Relaxed structures: amorphous Fe64B22Nb8Cr6

A learned potential made each cell by melting and quenching, and DFT then relaxed it at 0 K.

A cell of the glass, with its volume free (22 B, 6 Cr, 64 Fe and 8 Nb atoms), relaxed in r2SCAN:
100
Lattice="10.3334 0 0 0 10.3334 0 0 0 10.3334" pbc="T T T"
Fe 1.162 3.983 0.108
Fe 0.062 6.216 0.061
Fe 9.121 8.379 0.053
Fe 2.958 9.298 0.123
Fe 6.766 8.79 0.253
B 4.933 9.908 0.314
Fe 5.83 4.579 0.49
Nb 8.292 4.861 0.472
Fe 4.73 6.991 0.748
B 8.391 10.312 0.814
Fe 3.41 4.579 1.002
Fe 9.736 2.546 1.136
B 0.814 7.883 1.072
B 3.021 2.577 1.169
Fe 6.383 0.766 1.391
B 7.236 2.938 1.549
Fe 1.468 1.277 1.558
B 10.156 4.796 1.827
Fe 6.847 6.685 1.771
Cr 0.101 9.806 1.815
Fe 3.817 0.6 1.906
Fe 1.387 6.071 1.956
Fe 4.924 2.959 2.202
B 4.995 5.337 2.152
Fe 9.333 6.786 2.163
Fe 5.398 8.9 2.186
B 3.476 6.174 2.282
Nb 2.798 8.38 2.476
Fe 8.43 1.193 2.609
Fe 1.366 3.765 2.678
Nb 8.058 8.965 2.829
B 6.637 2.209 3.022
Fe 8.83 3.703 3.115
Fe 6.582 4.445 3.177
Cr 2.901 2.232 3.62
Fe 0.21 1.899 3.666
Fe 6.112 0.219 3.849
Fe 3.98 4.492 3.823
Fe 5.004 6.799 3.751
Fe 1.643 10.245 3.802
Fe 0.486 7.964 3.878
Fe 2.287 6.138 3.985
Fe 10.079 5.484 4.131
B 4.613 8.942 4.053
Fe 7.731 6.386 4.207
B 6.318 8.453 4.33
Fe 5.185 2.341 4.596
Fe 9.714 10.114 4.593
Fe 3.685 0.241 4.912
Nb 7.687 2.069 5.059
Fe 1.69 4.073 5.129
B 8.193 4.496 5.073
Fe 2.893 8.278 5.095
Fe 9.907 3.2 5.475
Fe 5.966 4.649 5.588
Fe 7.64 9.679 5.67
Fe 1.781 1.404 5.807
B 6.878 7.586 5.76
Fe 3.734 5.932 5.864
Fe 1.259 6.645 5.947
Fe 9.203 7.725 5.86
Fe 5.019 8.503 6.054
Fe 3.751 3.404 6.167
Fe 1.101 9.253 6.269
Cr 9.857 1.175 6.644
B 5.777 2.841 6.686
Cr 9.91 5.164 6.74
Fe 7.627 5.886 6.69
Nb 5.487 0.527 6.753
B 2.27 4.929 6.918
Fe 7.957 3.419 7.154
Fe 5.415 6.557 7.326
B 0.398 7.629 7.467
Fe 3.004 9.987 7.519
Fe 7.929 0.988 7.738
Fe 2.824 7.561 7.672
Cr 9.552 9.429 7.824
Nb 1.529 2.927 7.904
Nb 7.213 8.506 7.941
B 1.06 0.411 7.955
Fe 4.091 2.157 8.144
B 6.304 2.216 8.249
Fe 6.056 4.262 8.317
Fe 1.128 5.818 8.438
B 7.983 5.063 8.491
Fe 9.147 6.801 8.526
Nb 3.726 5.037 8.802
Fe 9.568 3.613 8.89
Fe 4.714 8.419 8.952
B 4.17 0.202 9.12
Fe 1.052 8.622 9.198
Fe 6.163 0.396 9.277
B 8.199 10.109 9.434
Fe 6.633 6.478 9.466
Fe 10.055 0.883 9.632
Fe 2.244 1.026 9.639
B 2.94 3.062 9.782
Fe 7.759 2.178 9.927
Cr 4.984 2.414 10.258
Fe 2.473 6.802 10.299

A cell of the glass, with its volume free (22 B, 6 Cr, 64 Fe and 8 Nb atoms), relaxed in r2SCAN:
100
Lattice="10.3079 0 0 0 10.3079 0 0 0 10.3079" pbc="T T T"
Fe 3.487 4.216 0.123
Cr 4.947 9.949 0.353
Fe 1.573 2.782 0.515
Nb 0.848 5.293 0.471
Fe 7.182 8.265 0.471
Fe 2.222 0.172 0.556
Fe 2.936 6.657 0.931
Fe 1.005 8.235 0.954
Fe 7.446 0.531 1.137
Fe 10.037 1.269 1.339
Nb 7.853 3.092 1.251
Fe 5.48 3.919 1.285
B 3.088 8.746 1.266
Fe 3.72 2.002 1.363
B 9.14 4.994 1.594
Fe 6.856 5.849 1.683
Fe 9.151 7.082 1.652
Fe 5.057 7.943 1.922
B 1.764 1.668 2.201
Fe 0.018 3.44 2.401
Fe 2.435 4.063 2.524
Cr 5.75 1.523 2.558
Fe 4.281 5.544 2.579
B 7.267 7.771 2.576
Fe 3.808 10.19 2.628
Nb 9.083 9.499 2.658
Fe 1.425 9.852 2.794
B 4.469 3.345 2.937
B 0.453 7.881 2.931
Fe 0.543 5.84 3.105
Fe 2.821 7.805 3.12
Fe 6.343 9.576 3.278
Fe 8.296 1.484 3.372
Cr 8.291 5.251 3.576
Fe 0.445 1.506 3.822
Fe 3.127 1.946 3.786
Fe 6.541 3.344 3.818
B 4.447 8.898 4.076
Nb 5.84 6.87 4.322
Fe 8.755 7.589 4.256
B 6.765 1.332 4.745
Fe 9.366 3.499 4.668
Fe 1.503 3.707 4.726
Fe 2.601 6.108 4.735
Fe 4.888 0.611 4.89
Fe 1.013 8.01 4.891
Fe 2.604 9.992 4.983
Nb 4.358 4.325 5.064
B 6.81 4.827 5.249
B 3.466 7.949 5.213
Fe 7.685 9.608 5.245
Fe 10.063 10.136 5.226
B 1.926 1.668 5.356
Fe 0.014 5.737 5.531
B 7.817 6.205 5.632
Fe 8.445 1.775 5.879
B 0.352 2.148 5.886
Fe 5.274 8.851 6.052
B 7.018 7.646 6.211
Fe 6.266 3.029 6.314
Fe 3.746 2.044 6.466
B 0.359 3.916 6.516
Fe 2.239 4.864 6.658
B 0.846 9.207 6.704
Fe 6.405 0.684 6.858
Fe 5.983 5.688 6.939
Nb 9.291 7.758 6.854
Fe 3.931 6.742 6.987
Fe 1.55 0.811 7.138
Cr 2.981 9.049 7.107
Nb 8.359 4.463 7.179
Fe 1.512 7.189 7.295
B 7.281 9.019 7.278
Cr 9.143 0.106 7.666
Fe 9.909 2.479 7.72
Fe 4.273 4.138 7.919
Fe 4.465 0.214 8.039
B 5.387 2.226 8.03
Fe 0.185 5.389 8.228
Fe 7.355 6.804 8.379
Fe 5.582 8.424 8.408
Fe 7.58 2.265 8.455
Fe 1.686 3.471 8.5
B 8.135 8.692 8.805
Fe 0.899 9.075 8.771
B 2.536 10.272 8.834
Fe 2.734 5.768 8.861
Fe 6.349 4.181 9.085
Fe 7.012 0.087 9.177
Cr 3.354 1.951 9.179
Fe 0.665 1.148 9.341
Fe 3.211 8.266 9.438
B 1.367 7.15 9.451
Fe 9.606 7.34 9.483
B 8.817 1.368 9.856
Fe 9.678 3.383 9.864
Nb 5.186 6.261 9.872
Fe 8.267 5.429 10.021
Fe 5.695 1.98 10.148
Fe 9.339 9.655 10.265

A cell of the glass, with its volume free (22 B, 6 Cr, 64 Fe and 8 Nb atoms), relaxed in r2SCAN:
100
Lattice="10.3386 0 0 0 10.3386 0 0 0 10.3386" pbc="T T T"
B 4.096 7.293 0.092
B 5.155 4.502 0.204
Fe 3.386 5.42 0.314
B 2.039 1.441 0.477
Fe 9.672 4.196 0.532
Fe 3.948 0.691 0.721
Fe 0.839 5.986 0.693
B 0.218 8.003 0.691
Fe 7.159 4.642 1.019
B 5.99 0.333 1.125
Cr 8.67 6.721 1.125
Nb 10.1 1.341 1.155
Fe 5.626 2.599 1.199
Fe 5.647 6.864 1.251
Fe 1.628 9.503 1.538
Fe 9.322 9.259 1.65
Fe 3.236 2.977 1.846
Fe 6.93 8.858 1.768
B 8.7 3.16 1.985
Fe 3.073 7.148 2.044
Cr 7.731 1.085 2.149
Fe 4.421 9.125 2.109
Fe 4.787 4.89 2.308
Fe 0.697 3.264 2.47
Fe 2.032 5.112 2.507
Fe 0.63 7.384 2.651
Cr 2.297 1.003 2.815
Cr 9.3 5.214 2.883
Fe 5.189 0.975 3.091
Fe 6.988 3.268 3.136
Fe 6.902 6.146 3.09
B 4.892 3.096 3.225
B 8.14 9.767 3.377
Fe 8.612 7.795 3.466
B 0.265 1.544 3.701
Fe 10.258 9.85 3.748
Fe 2.427 8.811 3.929
B 2.152 6.645 4.005
Fe 6.384 8.823 4.059
Fe 9.27 3.115 4.157
Nb 4.574 7.121 4.174
B 4.417 9.587 4.177
Fe 7.443 1.063 4.53
Fe 3.347 4.619 4.489
B 7.802 4.673 4.496
Fe 5.706 4.678 4.629
Fe 1.593 2.795 4.68
Fe 0.829 5.051 4.707
B 1.278 0.775 4.857
Fe 3.344 0.74 5.118
Fe 5.356 2.39 5.099
B 7.392 3.076 5.254
Fe 7.462 6.582 5.342
Nb 0.06 7.483 5.272
Fe 8.195 9.262 5.556
Fe 5.599 0.027 5.739
B 3.357 2.715 5.732
Fe 1.46 9.488 5.947
Nb 9.585 1.431 5.977
Fe 2.508 6.807 6.084
B 0.43 3.537 6.255
B 4.445 3.958 6.293
Fe 8.812 4.303 6.296
Fe 4.722 5.988 6.487
Fe 2.373 4.244 6.804
Fe 6.438 4.191 6.893
Fe 6.984 1.728 7.029
Nb 6.007 8.081 7.027
Fe 0.267 5.591 7.124
Nb 1.766 1.605 7.189
Fe 3.641 9.635 7.206
Fe 8.62 7.354 7.261
Fe 4.534 2.1 7.405
Fe 9.838 9.455 7.364
B 5.519 0.133 7.804
Fe 1.601 8.238 7.884
Fe 7.548 9.881 7.913
B 8.163 3.048 8.03
Fe 10.257 3.304 8.318
Fe 3.773 7.267 8.334
Fe 4.195 4.567 8.407
Fe 9.227 1.198 8.666
Fe 2.023 5.822 8.71
B 4.207 0.634 8.863
Nb 8.315 5.224 8.863
Fe 6.244 3.559 9.135
Cr 10.152 7.242 9.091
B 0.212 5.125 9.247
Fe 5.83 6.223 9.185
Fe 2.353 10.247 9.273
B 0.906 1.54 9.409
Fe 6.111 1.265 9.497
Fe 7.695 7.931 9.582
Fe 3.834 2.615 9.723
Nb 5.284 9.098 9.743
Fe 0.115 9.682 9.728
Fe 8.097 2.603 10.197
Cr 1.609 3.596 10.173
Fe 2.186 7.92 10.243
Fe 7.889 10.269 10.294
